Relaxed structures: amorphous SiO2/HfO2 with an oxide layer of 75% Sc and 25% Dy

Each slab has the added oxide between SiO2 below and HfO2 above. Learned potentials melted, quenched and relaxed it. DFT then relaxed only its middle, for up to 12 steps.

A slab (Dy2Hf24O108Sc6Si24), relaxed in r2SCAN:
164
Lattice="10.5 0 0 0 10.5 0 0 0 29" pbc="T T F"
O 1.267 0.123 5.301
O 0.49 7.967 5.406
O 6.557 0.323 5.495
O 2.345 2.781 5.473
O 9.202 10.196 5.542
O 3.813 0.568 5.613
O 9.549 5.747 5.794
Si 2.338 1.19 5.931
O 5.148 8.707 5.902
Si 0.176 9.542 5.873
O 1.743 5.409 5.958
O 7.135 4.186 6.119
O 4.388 4.452 6.186
Si 0.481 6.482 6.191
O 7.004 6.656 6.215
Si 5.132 10.328 6.158
Si 2.765 4.144 6.328
Si 7.849 10.387 6.426
Si 8.097 5.47 6.495
Si 6.256 7.944 6.833
Si 5.749 4.013 7.01
O 7.51 8.94 7.097
O 1.971 1.234 7.514
O 0.181 9.492 7.487
O 5.652 2.505 7.564
O 7.8 0.941 7.688
O 5.297 0.058 7.784
O 0.517 6.892 7.765
O 2.685 3.723 7.898
O 8.501 5.274 8.07
O 5.387 7.601 8.164
Si 6.307 1.23 8.335
O 5.978 4.854 8.4
Si 2.272 2.344 8.644
Si 0.326 8.301 8.556
O 1.948 8.19 9.069
Si 7.344 5.087 9.223
O 1.076 3.028 9.628
O 3.323 1.729 9.697
Si 5.605 7.356 9.751
O 6.48 1.137 9.909
O 1.847 5.59 10.045
O 6.916 6.426 10.035
O 10.146 8.661 9.979
O 7.719 3.901 10.228
O 4.109 6.907 10.23
Si 2.481 7.074 10.169
O 1.484 0.058 10.622
O 3.87 9.824 10.638
Si 1.198 4.25 10.749
O 6.046 8.617 10.739
Si 2.986 0.659 10.877
Si 0.881 9.105 11.049
Sc 7.27 0.274 11.481
O 10.285 4.756 11.47
O 1.816 7.833 11.459
Si 7.227 3.417 11.71
Si 4.865 9.21 11.724
O 5.652 3.468 11.908
O 2.089 3.74 11.972
O 7.918 1.987 12.137
O 3.324 1.221 12.338
O 0.175 9.442 12.428
O 5.622 10.392 12.559
Sc 3.88 3.859 12.729
O 4.174 8.223 12.749
O 8.026 4.36 12.814
Si 9.607 4.813 12.948
O 8.244 9.814 13.108
O 3.855 5.655 13.382
O 6.245 6.893 13.588
Si 9.781 10.057 13.559
Si 4.654 6.981 13.726
O 9.56 6.167 13.859
Hf 4.604 1.094 14.032
O 10.223 3.727 14.01
O 10.179 1.017 14.168
O 3.38 2.739 14.421
Dy 7.97 7.769 14.375
O 6.213 1.967 14.477
Dy 8.269 2.449 14.565
Sc 1.437 2.782 14.772
O 9.957 9.139 14.906
O 4.206 7.505 15.224
O 4.466 10.167 15.359
Sc 9.818 5.448 15.89
O 8.217 4.201 15.993
O 6.527 8.483 15.989
Si 4.912 8.748 15.996
O 1.598 1.192 16.131
O 1.259 4.373 16.086
Hf 10.344 0.076 16.235
O 8.739 7.072 16.332
O 8.841 1.347 16.456
O 4.241 8.704 17.495
O 9.288 9.523 17.602
O 6.205 2.616 17.742
Hf 7.404 4.353 17.8
O 1.05 6.452 17.848
Hf 7.675 8.038 17.813
Hf 1.963 4.496 17.936
O 6.504 6.221 17.901
O 1.364 9.72 17.895
O 0.809 2.683 18.024
Hf 2.258 1.194 18.133
O 6.721 9.795 18.13
Sc 7.671 1.05 18.192
O 9.168 5.288 18.27
O 3.491 5.898 18.322
O 3.337 3.062 18.368
Hf 2.591 7.827 18.36
O 8.374 3.002 18.944
O 3.971 0.709 19.013
Hf 5.087 2.493 19.367
O 9.084 7.898 19.444
Sc 5.215 9.628 19.443
Hf 10.317 9.585 19.386
Hf 5.169 6.334 19.451
Hf 10.306 6.31 19.462
O 9.194 0.741 19.565
Hf 10.137 2.533 19.574
O 5.983 4.42 19.803
O 1.192 0.93 19.898
O 0.945 4.495 19.858
O 6.425 7.884 19.881
O 1.155 7.965 19.93
O 3.833 7.956 19.851
O 6.348 1.016 19.973
O 5.174 2.689 21.585
O 10.428 2.683 21.579
O 5.171 6.183 21.57
O 10.419 6.187 21.583
O 5.174 9.678 21.578
O 10.421 9.677 21.585
O 2.452 2.681 21.778
O 7.7 2.685 21.773
O 2.445 6.183 21.772
O 7.699 6.185 21.782
O 2.449 9.681 21.773
O 7.7 9.686 21.786
Hf 1.337 0.931 22.064
Hf 6.588 0.935 22.069
Hf 1.335 4.432 22.062
Hf 6.584 4.435 22.063
Hf 1.331 7.932 22.067
Hf 6.586 7.934 22.063
Hf 3.92 2.682 23.168
Hf 9.171 2.685 23.162
Hf 3.922 6.182 23.155
Hf 9.169 6.184 23.171
Hf 3.92 9.679 23.16
Hf 9.172 9.683 23.172
O 5.213 0.932 23.536
O 10.465 0.934 23.535
O 5.214 4.439 23.535
O 10.464 4.436 23.535
O 5.213 7.929 23.531
O 10.463 7.934 23.545
O 2.774 0.93 23.591
O 8.025 0.941 23.597
O 2.773 4.434 23.589
O 8.023 4.433 23.592
O 2.773 7.932 23.587
O 8.022 7.935 23.597

A slab (Dy2Hf24O108Sc6Si24), relaxed in r2SCAN:
164
Lattice="10.5 0 0 0 10.5 0 0 0 29" pbc="T T F"
O 7.506 3.908 5.376
O 5.923 6.235 5.566
O 10.264 2.8 5.654
Si 6.281 4.722 6.137
Si 8.931 3.667 6.162
O 4.933 3.802 6.209
O 3.517 6.931 6.195
O 5.306 8.948 6.208
O 1.143 0.468 6.284
O 2.437 2.69 6.29
Si 5.055 7.336 6.431
O 4.754 1.205 6.501
O 9.44 5.187 6.472
Si 0.943 2.064 6.569
O 1.452 8.335 6.69
Si 3.985 2.627 6.838
O 1.377 5.684 7.015
Si 2.263 7.018 7.198
Si 4.836 10.209 7.166
Si 1.723 9.815 7.269
O 8.547 2.899 7.545
O 6.855 5.044 7.627
O 3.308 9.922 7.594
Si 10.419 5.594 7.693
O 5.298 7.05 8.019
O 0.447 2.175 8.139
O 3.798 2.827 8.443
O 10.167 6.987 8.47
O 5.816 10.239 8.472
Si 6.586 6.3 8.611
Si 9.658 3 8.724
O 7.691 7.498 8.676
O 1.031 9.946 8.69
O 2.628 7.058 8.778
O 10.247 4.505 8.876
Si 9.083 7.427 9.601
O 9.036 2.261 9.977
Si 4.116 2.456 9.971
Si 5.074 10.173 9.973
O 6.213 5.766 10.062
O 4.223 8.808 10.081
O 9.521 8.907 10.073
O 3.867 0.851 10.182
Si 2.95 7.823 10.178
Si 0.476 9.603 10.155
O 5.563 2.924 10.563
O 3.076 3.379 10.797
Sc 4.653 4.957 10.831
O 1.639 8.622 10.771
O 9.242 6.479 10.966
O 6.148 0.003 11.092
O 0.248 0.424 11.098
O 3.364 6.658 11.235
Si 9.69 1.774 11.386
O 0.319 2.789 11.835
Sc 6.457 1.662 12.066
Dy 2.14 1.704 12.183
O 8.422 1.541 12.334
Si 9.458 6.138 12.563
O 5.072 5.304 12.707
O 4.142 2.277 12.963
O 8.415 4.949 12.974
O 4.859 8.69 13.002
O 0.34 5.395 13.1
Sc 3.987 6.958 13.157
O 9.212 7.542 13.367
O 2.221 0.034 13.706
O 6.529 3.32 13.695
Hf 4.45 3.844 13.943
O 2.702 4.977 13.932
O 6.08 0.617 13.978
Si 1.145 4.341 14.088
Si 5.639 9.552 14.105
O 1.215 2.696 14.191
Si 7.672 4.369 14.261
O 7.05 8.805 14.399
O 2.601 7.851 14.503
Si 8.694 8.628 14.487
O 9.491 10.066 14.496
Si 2.771 9.477 14.792
O 7.123 5.703 15.01
Sc 0.397 0.749 15.163
O 4.402 9.596 15.314
Sc 6.557 2.005 15.39
O 8.234 3.354 15.432
O 4.614 6.157 15.353
O 4.939 3.122 15.746
O 1.003 4.77 15.651
Hf 2.396 6.287 15.927
O 8.859 8.008 15.963
O 1.657 9.812 15.965
Si 6.042 6.131 16.119
O 0.857 7.091 16.868
O 10.231 1.822 16.998
O 6.36 7.458 17.037
O 6.221 5.009 17.34
O 6.643 2.253 17.442
O 3.148 4.941 17.443
O 3.283 7.531 17.443
O 6.635 10.01 17.499
O 3.186 2.253 17.565
Sc 8.599 3.227 17.565
Dy 1.335 3.453 17.581
O 9.96 4.626 17.74
Hf 8.282 8.758 17.655
O 10.107 9.66 17.716
Hf 4.819 3.365 17.83
Hf 1.497 8.775 17.842
Hf 4.889 8.823 17.914
O 3.241 9.982 17.87
O 8.447 7.162 18.836
Hf 10.159 0.747 19.059
Hf 6.709 0.868 19.117
O 8.514 1.939 19.137
Hf 6.664 6.015 19.131
Hf 10.219 5.985 19.109
Hf 3.147 6.144 19.131
Hf 3.078 0.975 19.164
O 1.269 1.953 19.258
O 4.948 1.978 19.342
O 1.38 7.277 19.34
O 4.983 7.273 19.286
O 1.446 4.75 19.52
O 4.876 4.702 19.515
O 8.31 9.928 19.545
O 8.214 4.725 19.555
O 5.071 9.939 19.591
O 1.377 9.965 19.585
O 3.135 0.602 21.223
O 6.636 0.606 21.223
O 10.136 0.601 21.224
O 3.134 5.85 21.206
O 6.631 5.854 21.206
O 10.138 5.85 21.21
O 3.135 3.32 21.407
O 6.636 3.325 21.409
O 10.139 3.32 21.405
O 3.134 8.575 21.414
O 6.636 8.579 21.417
O 10.134 8.575 21.413
Hf 1.387 4.437 21.688
Hf 4.885 4.436 21.688
Hf 8.388 4.436 21.686
Hf 1.385 9.689 21.705
Hf 4.885 9.689 21.705
Hf 8.386 9.69 21.707
Hf 3.135 1.852 22.805
Hf 6.637 1.854 22.804
Hf 10.137 1.854 22.804
Hf 3.134 7.096 22.796
Hf 6.634 7.096 22.796
Hf 10.135 7.098 22.797
O 1.388 0.555 23.181
O 4.886 0.554 23.18
O 8.386 0.557 23.181
O 1.385 2.999 23.223
O 4.884 2.997 23.221
O 8.389 2.999 23.219
O 1.388 5.801 23.165
O 4.883 5.799 23.164
O 8.383 5.802 23.159
O 1.383 8.242 23.227
O 4.883 8.241 23.225
O 8.386 8.242 23.229

A slab (Dy2Hf24O108Sc6Si24), relaxed in r2SCAN:
164
Lattice="10.5 0 0 0 10.5 0 0 0 29" pbc="T T F"
O 0.204 5.249 5.331
O 2.096 7.242 5.464
O 9.776 2.42 5.585
O 7.091 1.838 5.731
O 10 7.893 5.686
O 7.37 8.236 5.669
O 4.869 7.239 5.8
O 8.949 10.359 5.795
Si 0.604 6.722 5.951
Si 8.625 1.405 6.217
Si 10.411 3.842 6.168
O 4.255 3.054 6.336
Si 3.409 7.758 6.309
Si 8.78 8.806 6.267
O 3.461 9.398 6.333
Si 6.324 7.329 6.521
Si 5.748 2.313 6.619
O 7.015 5.874 6.711
O 1.421 3.504 6.75
O 5.224 0.851 7.14
O 9.135 4.276 7.08
O 2.651 1.291 7.327
Si 2.862 2.906 7.257
Si 3.783 0.12 7.364
O 6.499 3.457 7.49
Si 7.624 4.631 7.535
O 0.657 6.54 7.568
O 3.221 7.095 7.787
O 8.755 1.414 7.86
O 8.639 8.682 7.916
O 6.136 8.044 7.985
Si 1.826 6.92 8.61
O 3.176 3.6 8.716
O 3.758 9.966 8.825
Si 7.291 8.768 8.875
O 7.843 4.937 9.098
O 7.026 10.352 9.123
Si 8.066 1.084 9.302
O 1.587 8.405 9.256
O 2.131 5.828 9.752
O 7.37 2.416 9.885
Si 2.772 9.305 9.942
Si 2.814 4.382 10.053
O 7.337 7.944 10.237
Si 8.009 3.868 10.324
O 9.081 0.552 10.488
O 9.587 3.504 10.603
O 1.665 3.534 10.732
O 3.77 8.32 10.78
O 2.061 10.38 10.981
O 4.101 4.458 11.055
Si 0.346 3.307 11.585
O 7.339 4.461 11.622
Si 7.618 7.902 11.819
Si 8.861 0.119 12.03
O 8.857 6.894 12.062
O 1.621 7.787 12.136
O 0.613 1.806 12.16
Si 3.193 7.801 12.202
Si 1.207 0.299 12.303
O 7.782 9.46 12.257
O 10.266 10.005 12.609
Si 4.074 4.68 12.676
O 3.632 6.297 12.761
O 6.479 7.276 12.81
O 0.235 4.272 12.882
O 8.39 1.348 12.996
Sc 7.575 5.485 13.226
Dy 0.229 6.524 13.175
O 3.017 3.728 13.369
O 4.001 8.647 13.358
O 5.388 4.863 13.648
O 1.892 0.158 13.752
O 7.863 3.656 14.249
Si 8.561 2.222 14.328
Sc 5.016 6.935 14.261
Sc 1.519 3.47 14.583
O 9.024 6.444 14.601
O 1.041 8.266 14.655
O 10.135 2.19 14.916
Sc 3.111 9.545 14.911
O 1.375 5.435 15.071
Dy 10.463 9.978 15.327
O 6.544 6.202 15.44
O 8.266 9.35 15.371
O 4.645 0.213 15.723
O 7.932 1.552 15.71
O 2.583 2.109 15.677
O 3.538 7.575 15.673
Sc 6.489 4.142 15.778
Hf 1.67 7.066 16.049
Hf 8.153 7.433 16.021
O 5.194 2.702 16.093
Sc 6.736 10.392 16.213
Si 3.99 1.68 16.266
O 1.792 9.986 16.684
O 8.452 4.203 16.811
O 10.062 7.943 16.835
Hf 9.534 2.537 16.973
O 6.37 8.507 17.002
O 0.671 3.532 17.208
O 10.07 0.634 17.796
O 6.211 4.453 17.781
O 3.721 1.269 17.907
O 1.632 7.27 18.033
O 8.065 6.767 18.069
O 6.973 0.543 18.189
Hf 1.841 0.25 18.488
O 3.155 4.065 18.472
Hf 8.123 4.672 18.718
O 4.458 6.683 18.739
Hf 6.28 7.578 18.741
Hf 10.104 7.572 18.804
O 8.762 2.685 18.946
Hf 1.274 4.059 19.009
O 9.996 5.473 18.999
Hf 5.13 0.508 19.221
Hf 4.909 4.298 19.201
O 3.479 9.633 19.206
Hf 8.724 0.493 19.297
O 8.819 9.072 19.31
Hf 2.873 7.598 19.505
O 1.283 2.113 19.643
O 1.04 9.153 19.649
O 5.691 2.397 19.744
O 6.541 5.685 19.832
O 6.088 9.264 19.798
O 1.826 5.863 19.958
O 4.866 0.552 21.378
O 10.118 0.553 21.377
O 4.866 4.052 21.379
O 10.117 4.051 21.374
O 4.867 7.551 21.375
O 10.116 7.558 21.376
O 7.395 0.55 21.576
O 2.145 0.556 21.571
O 7.393 4.049 21.573
O 2.145 4.055 21.573
O 2.144 7.557 21.568
O 7.394 7.553 21.574
Hf 1.031 2.305 21.859
Hf 6.279 2.299 21.862
Hf 1.031 5.807 21.856
Hf 6.28 5.801 21.861
Hf 1.028 9.307 21.857
Hf 6.28 9.302 21.862
Hf 3.614 0.553 22.962
Hf 8.868 0.551 22.964
Hf 3.616 4.054 22.964
Hf 8.867 4.051 22.96
Hf 3.614 7.555 22.959
Hf 8.867 7.554 22.962
O 4.911 2.302 23.336
O 10.162 2.305 23.332
O 4.913 5.806 23.335
O 10.163 5.806 23.329
O 4.905 9.302 23.33
O 10.158 9.307 23.332
O 2.469 2.306 23.388
O 7.72 2.302 23.39
O 2.47 5.807 23.383
O 7.722 5.801 23.384
O 2.464 9.306 23.387
O 7.716 9.302 23.395

A slab (Dy2Hf24O108Sc6Si24), relaxed in r2SCAN:
164
Lattice="10.5 0 0 0 10.5 0 0 0 28" pbc="T T F"
O 7.592 0.254 5.108
O 5.003 0.852 5.098
O 8.409 8.034 5.113
O 10.147 10.115 5.334
O 2.281 0.068 5.384
O 4.732 4.597 5.548
O 7.334 5.437 5.485
Si 8.635 9.6 5.635
O 6.743 2.852 5.653
Si 6.46 1.243 5.768
O 2.041 4.934 5.821
Si 3.574 0.929 5.896
O 3.147 2.494 5.851
O 9.927 5.965 5.918
Si 8.407 6.592 5.943
Si 6.264 4.363 6.103
Si 3.355 4.049 6.236
Si 0.918 10.482 6.282
Si 0.693 5.272 6.689
O 0.814 1.424 7.005
O 8.428 9.501 7.244
O 3.861 0.274 7.372
O 6.341 0.931 7.36
O 0.218 3.897 7.354
O 7.872 6.981 7.435
O 0.94 9.397 7.486
O 5.873 8.886 7.551
O 6.105 4.55 7.735
O 3.555 4.084 7.862
O 1.153 6.205 7.917
Si 7.405 8.448 7.94
Si 5.293 10.36 8.013
Si 0.314 2.493 8.095
O 9.287 2.164 8.488
Si 4.897 4.13 8.775
Si 0.868 9.305 9.084
Si 0.551 6.582 9.345
O 10.41 8.04 9.339
O 1.237 2.435 9.439
O 5.153 2.726 9.488
O 0.128 0.106 9.613
O 9.915 5.49 9.602
O 7.273 8.467 9.575
O 5.263 10.189 9.61
O 4.737 5.271 9.872
O 2.213 9.206 10.023
Si 8.691 2.239 10.055
O 7.279 1.531 10.3
Si 5.929 8.92 10.423
Si 0.731 1.305 10.514
O 1.586 6.551 10.603
O 4.799 7.752 10.556
O 8.546 3.781 10.666
Si 5.817 2.113 10.835
Si 9.831 4.75 11.011
O 9.836 1.803 11.158
Si 4.778 6.239 11.154
O 0.852 4.309 11.535
O 1.834 0.783 11.557
Si 2.145 9.633 11.621
O 4.791 1.229 11.66
Si 1.833 5.62 11.898
O 6.351 9.403 11.886
O 6.167 3.228 12.004
O 3.457 5.708 12.067
O 6.042 6.081 12.087
O 9.27 5.686 12.187
O 0.84 8.947 12.314
Sc 7.367 4.743 12.509
O 3.342 9.28 12.635
O 8.769 9.671 12.864
Si 7.213 9.713 13.194
O 1.387 5.892 13.461
Dy 5.031 2.015 13.598
O 8.73 3.536 13.647
O 6.844 0.68 13.843
Hf 10.364 9.367 13.956
Sc 9.788 5.206 14.124
O 7.721 5.778 14.276
O 6.9 8.51 14.291
O 1.497 0.139 14.395
O 3.552 3.815 14.648
Hf 3.035 9.274 14.622
Sc 8.119 2.097 14.734
O 9.37 7.573 14.813
Hf 2.905 5.728 14.919
Si 7.734 7.257 14.899
O 4.051 0.524 14.965
O 4 7.402 14.955
O 9.56 0.582 15.071
Dy 1.935 2.137 15.083
O 6.264 3.046 15.209
O 0.398 3.718 15.175
O 1.255 8.262 15.271
O 1.589 5.697 16.416
O 7.073 7.02 16.397
O 3.528 2.308 16.721
Hf 5.089 3.678 16.682
O 4.283 5.601 16.736
O 3.616 9.143 16.743
O 8.842 2.468 16.781
O 9.451 5.77 16.823
Hf 0.1 7.681 16.857
O 8.991 9.133 16.867
Sc 4.658 0.432 16.965
Hf 9.914 0.493 17.006
Hf 5.064 7.629 17.043
Hf 10.454 4.023 17.11
O 0.943 1.945 17.16
O 6.077 9.508 17.299
O 0.839 9.728 17.531
O 5.947 1.87 17.66
O 6.657 4.314 17.863
Hf 7.864 5.906 18.238
Sc 2.633 5.747 18.306
Hf 7.631 2.523 18.397
O 1.344 7.343 18.357
Hf 7.679 9.026 18.379
Sc 2.466 9.061 18.442
Hf 2.53 2.418 18.453
O 1.333 4.096 18.524
O 8.649 0.56 18.701
O 6.48 7.348 18.679
O 3.891 7.473 18.743
O 3.517 0.533 18.767
O 3.897 3.899 18.788
O 9.036 4.074 18.837
O 9.089 7.51 18.823
O 2.612 2.259 20.472
O 7.861 2.262 20.483
O 2.609 5.763 20.476
O 7.856 5.765 20.489
O 2.607 9.254 20.472
O 7.855 9.258 20.485
O 5.141 2.258 20.673
O 10.388 2.26 20.677
O 5.139 5.758 20.67
O 10.385 5.76 20.677
O 5.136 9.256 20.678
O 10.384 9.255 20.681
Hf 4.027 0.507 20.955
Hf 9.275 0.508 20.967
Hf 4.025 4.008 20.955
Hf 9.273 4.009 20.97
Hf 4.022 7.506 20.958
Hf 9.269 7.508 20.971
Hf 1.365 2.256 22.06
Hf 6.61 2.257 22.067
Hf 1.36 5.757 22.063
Hf 6.605 5.757 22.07
Hf 1.364 9.254 22.062
Hf 6.609 9.256 22.07
O 2.658 0.504 22.426
O 7.905 0.509 22.438
O 2.659 4.003 22.429
O 7.905 4.005 22.444
O 2.658 7.51 22.436
O 7.905 7.512 22.45
O 0.218 0.508 22.489
O 5.463 0.509 22.489
O 0.217 4.01 22.491
O 5.462 4.01 22.487
O 0.216 7.505 22.494
O 5.462 7.504 22.489

A slab (Dy2Hf24O108Sc6Si24), relaxed in r2SCAN:
164
Lattice="10.5 0 0 0 10.5 0 0 0 29" pbc="T T F"
O 1.678 7.81 5.26
O 2.26 10.498 5.493
O 1.025 2.388 5.703
O 9.948 6.637 5.725
O 1.518 5.007 5.758
O 4.038 8.484 5.912
O 7.526 5.428 6.031
Si 1.042 6.544 6.042
Si 2.509 8.99 6.018
Si 2.102 1.363 6.368
O 3.497 2.172 6.358
O 5.747 3.474 6.433
O 5.216 6.1 6.393
O 5.687 0.768 6.518
Si 0.705 3.779 6.478
O 9.637 4.157 6.451
Si 9.001 5.64 6.58
Si 6.244 4.941 6.879
Si 4.938 7.596 6.921
Si 4.978 2.168 6.973
O 6.199 8.6 7.193
O 1.365 6.654 7.641
O 2.074 9.091 7.571
Si 6.011 10.142 7.659
O 1.629 1.094 7.917
O 0.963 3.523 8.08
O 8.922 6.267 8.072
O 7.383 0.137 8.327
O 4.189 7.248 8.289
O 9.574 1.588 8.376
O 6.573 4.87 8.486
O 4.911 2.234 8.616
Si 1.471 7.997 8.566
Si 0.591 2.062 8.72
O 4.709 10.22 8.685
O 10.448 8.305 8.993
Si 8.236 1.189 9.195
O 7.486 2.576 9.435
Si 9.303 7.22 9.35
Si 4.564 1.033 9.639
Si 3.783 7.058 9.813
Si 6.939 4.019 9.863
O 2.324 7.761 9.917
O 8.107 8.105 10.03
O 3.628 5.476 10.063
O 3.152 1.11 10.348
O 0.759 1.904 10.294
O 8.598 0.258 10.512
O 10.018 6.317 10.52
O 5.678 1.159 10.757
O 5.62 3.97 10.808
O 8.177 4.585 10.793
O 4.814 7.658 10.902
Si 1.778 0.967 11.144
Si 8.07 9.327 11.141
Si 4.242 4.655 11.309
O 1.386 9.976 11.414
Si 9.533 5.12 11.504
O 3.04 3.71 11.815
O 0.323 4.108 11.759
O 6.593 9.562 11.782
Si 5.948 0.539 12.222
Si 5.244 7.142 12.389
O 9.004 8.91 12.436
Si 1.616 3.398 12.513
O 4.585 5.654 12.533
O 1.696 1.755 12.601
O 6.792 7.005 12.701
Dy 0.659 8.755 12.919
O 4.561 0.439 13.027
O 7.088 1.357 12.967
O 9.323 5.745 13.002
O 2.087 6.806 13.48
O 4.494 8.067 13.531
O 1.493 3.874 14.044
Hf 8.21 7.325 14.053
Sc 0.555 5.736 14.241
Dy 8.362 0.397 14.314
Sc 3.233 0.429 14.434
Si 3.177 7.586 14.415
O 0.018 10.299 14.591
O 10.21 7.634 14.661
O 2.244 8.956 14.673
O 7.363 9.012 14.82
O 7.631 6.413 15.671
O 3.946 6.972 15.695
Sc 5.672 8.527 15.806
O 4.381 10.033 15.765
O 2.99 1.758 15.89
O 7.867 1.403 16.049
Sc 1.782 3.453 16.096
O 0.884 5.391 16.056
Hf 0.467 9.136 16.125
O 9.962 7.778 17.291
O 0.438 2.844 17.425
O 1.935 9.873 17.362
Hf 4.099 0.567 17.527
O 2.796 4.454 17.529
O 5.787 7.329 17.457
O 6.103 9.811 17.5
O 5.923 4.797 17.637
Hf 7.55 6.04 17.639
O 9.623 10.297 17.555
O 2.353 7.143 17.736
Hf 7.533 0.771 17.8
O 9.318 5.075 17.779
Hf 4.11 6.099 17.827
Hf 0.59 6.177 17.936
O 5.604 1.825 18.101
Sc 0.842 0.963 18.3
O 2.806 1.684 18.593
O 7.959 2.375 18.928
O 7.79 7.546 18.995
Hf 9.504 8.799 19.144
Hf 6.07 3.524 19.169
Hf 9.568 3.548 19.154
Sc 2.356 8.57 19.233
Hf 5.915 8.593 19.166
Hf 2.301 3.449 19.256
O 4.19 9.943 19.337
O 4.26 7.33 19.421
O 0.538 7.507 19.531
O 4.204 4.499 19.613
O 7.635 4.78 19.646
O 0.766 4.866 19.569
O 7.698 10.035 19.608
O 0.672 10.03 19.703
O 0.564 2.303 19.798
O 2.434 3.631 21.301
O 5.936 3.631 21.302
O 9.436 3.633 21.304
O 2.436 8.881 21.289
O 5.933 8.884 21.29
O 9.436 8.887 21.288
O 2.435 0.908 21.484
O 5.935 0.908 21.488
O 9.435 0.912 21.486
O 2.436 6.155 21.495
O 5.936 6.156 21.494
O 9.436 6.158 21.484
Hf 0.685 5.041 21.785
Hf 4.185 5.041 21.786
Hf 7.686 5.04 21.786
Hf 0.684 10.293 21.771
Hf 4.184 10.292 21.77
Hf 7.685 10.294 21.771
Hf 2.435 2.374 22.88
Hf 5.935 2.373 22.882
Hf 9.436 2.374 22.884
Hf 2.436 7.63 22.877
Hf 5.936 7.63 22.876
Hf 9.436 7.628 22.871
O 0.684 8.919 23.242
O 4.183 8.921 23.243
O 7.682 8.92 23.239
O 0.685 1.224 23.302
O 4.184 1.225 23.3
O 7.685 1.225 23.304
O 0.686 3.667 23.256
O 4.184 3.667 23.255
O 7.684 3.667 23.258
O 0.681 6.48 23.306
O 4.186 6.48 23.309
O 7.689 6.481 23.306

A slab (Dy2Hf24O108Sc6Si24), relaxed in r2SCAN:
164
Lattice="10.5 0 0 0 10.5 0 0 0 29" pbc="T T F"
O 0.426 2.668 5.224
O 3.056 2.138 5.346
O 5.72 2.302 5.289
O 8.345 2.953 5.377
O 6.562 4.777 5.855
Si 6.883 3.196 5.984
Si 4.426 1.811 6.137
Si 9.728 3.36 6.085
Si 1.737 2.535 6.18
O 10.031 4.957 6.21
O 4.343 6.039 6.179
O 3.531 8.483 6.258
O 1.696 6.511 6.358
O 4.562 0.267 6.514
Si 3.181 6.99 6.759
O 1.871 3.975 6.949
Si 5.746 5.693 6.904
Si 0.891 5.282 7.05
O 1.403 1.349 7.256
O 6.633 6.939 7.392
Si 4.098 9.515 7.38
O 4.299 2.592 7.56
O 6.863 2.815 7.579
O 9.836 2.84 7.639
O 9.449 0.381 8.114
Si 0.095 1.511 8.212
O 5.412 4.876 8.265
O 5.341 8.984 8.27
Si 5.512 3.273 8.379
O 3.284 7.019 8.394
O 7.892 8.933 8.441
O 2.936 9.624 8.532
O 0.522 5.616 8.588
Si 6.588 8.017 8.596
Si 8.677 10.041 9.297
Si 2.842 8.248 9.392
O 0.489 1.714 9.778
O 5.409 2.925 9.929
Si 10.209 5.226 9.887
O 6.622 7.192 9.986
O 1.378 8.194 10.001
O 7.66 0.499 10.139
O 8.748 4.677 10.066
O 9.584 9.241 10.405
O 3.866 8.209 10.608
O 0.649 4.184 10.788
O 10.18 6.559 10.885
Si 0.114 8.122 10.977
Si 0.479 2.563 11.17
O 5.388 10.267 11.31
Si 6.789 0.574 11.523
Si 5.586 3.423 11.463
O 6.308 4.944 11.535
Si 6.611 6.568 11.477
Si 4.617 8.93 11.817
O 6.556 2.157 12.007
O 9.587 2.432 12.02
O 1.698 2.317 12.175
O 4.243 3.561 12.288
Dy 9.114 4.801 12.312
O 5.691 7.729 12.256
O 7.895 6.743 12.45
O 0.429 8.375 12.542
O 7.588 10.293 12.707
Sc 2.418 3.931 13.009
O 3.694 9.157 13.09
O 0.553 4.811 13.539
Dy 9.054 1.169 13.753
O 3.582 5.86 13.914
Sc 7.242 8.3 13.869
Si 0.263 8.542 14.155
O 8.334 4.269 14.273
Sc 3.779 7.856 14.526
O 10.388 10.097 14.505
O 9.346 7.889 14.75
O 5.682 7.905 14.907
O 1.568 8.02 15.022
O 10.376 2.472 15.066
O 3.196 3.597 15.12
Sc 10.163 4.533 15.262
Si 3.91 5.085 15.275
O 7.57 9.848 15.299
O 7.506 1.818 15.389
Hf 7.164 3.761 15.819
O 5.45 4.855 15.802
O 5.149 0.899 15.859
Si 6.721 0.52 16.049
O 1.913 1.216 16.308
Si 0.36 1.845 16.445
Sc 9.239 9.226 16.396
Hf 3.72 2.098 16.532
O 3.423 6.086 16.488
O 0.129 5.964 16.56
O 8.634 4.426 16.874
O 10.083 0.563 17.014
Sc 1.641 7.114 17.051
O 0.429 3.057 17.535
O 7.042 0.11 17.588
O 6.419 3.128 17.614
O 0.433 8.808 17.644
O 3.052 8.834 17.63
O 3.818 3.668 17.802
O 8.545 7.743 17.806
Hf 1.705 10.377 18.025
Hf 4.914 5.529 18.134
Hf 9.319 5.781 18.217
O 5.519 7.486 18.334
O 3.433 1.15 18.353
O 7.056 5.593 18.765
O 0.663 6.544 18.883
O 3.449 6.377 19.165
O 0.852 0.935 19.423
Hf 7.145 3.501 19.387
Hf 7.253 7.686 19.441
Hf 3.859 8.263 19.36
Hf 7.117 0.444 19.509
O 8.496 1.859 19.459
Hf 0.123 2.717 19.52
Hf 3.783 2.725 19.593
Hf 10.428 8.202 19.589
O 5.712 1.797 19.813
O 9.13 4.252 19.789
O 1.902 9.135 19.939
O 1.927 3.6 20.007
O 5.218 4.299 19.954
O 5.651 9.351 20.013
O 8.632 9.446 19.954
O 8.95 6.832 20.084
O 0.157 2.913 21.667
O 3.659 2.913 21.664
O 7.167 2.91 21.667
O 0.156 8.164 21.656
O 3.658 8.165 21.657
O 7.162 8.159 21.659
O 7.16 0.188 21.848
O 0.156 0.191 21.851
O 3.661 0.191 21.853
O 0.155 5.438 21.859
O 3.656 5.437 21.86
O 7.159 5.437 21.86
Hf 1.904 4.323 22.15
Hf 1.907 9.576 22.137
Hf 5.409 9.574 22.141
Hf 8.908 9.57 22.137
Hf 5.407 4.325 22.151
Hf 8.907 4.32 22.154
Hf 0.157 1.655 23.247
Hf 3.66 1.659 23.246
Hf 7.16 1.653 23.246
Hf 0.156 6.912 23.243
Hf 3.655 6.913 23.243
Hf 7.158 6.91 23.246
O 8.908 2.947 23.629
O 1.909 2.95 23.621
O 5.407 2.951 23.621
O 1.904 8.204 23.609
O 5.404 8.205 23.615
O 8.908 8.202 23.615
O 1.907 0.509 23.666
O 5.412 0.509 23.669
O 8.906 0.504 23.667
O 1.904 5.763 23.674
O 5.407 5.765 23.673
O 8.905 5.761 23.676
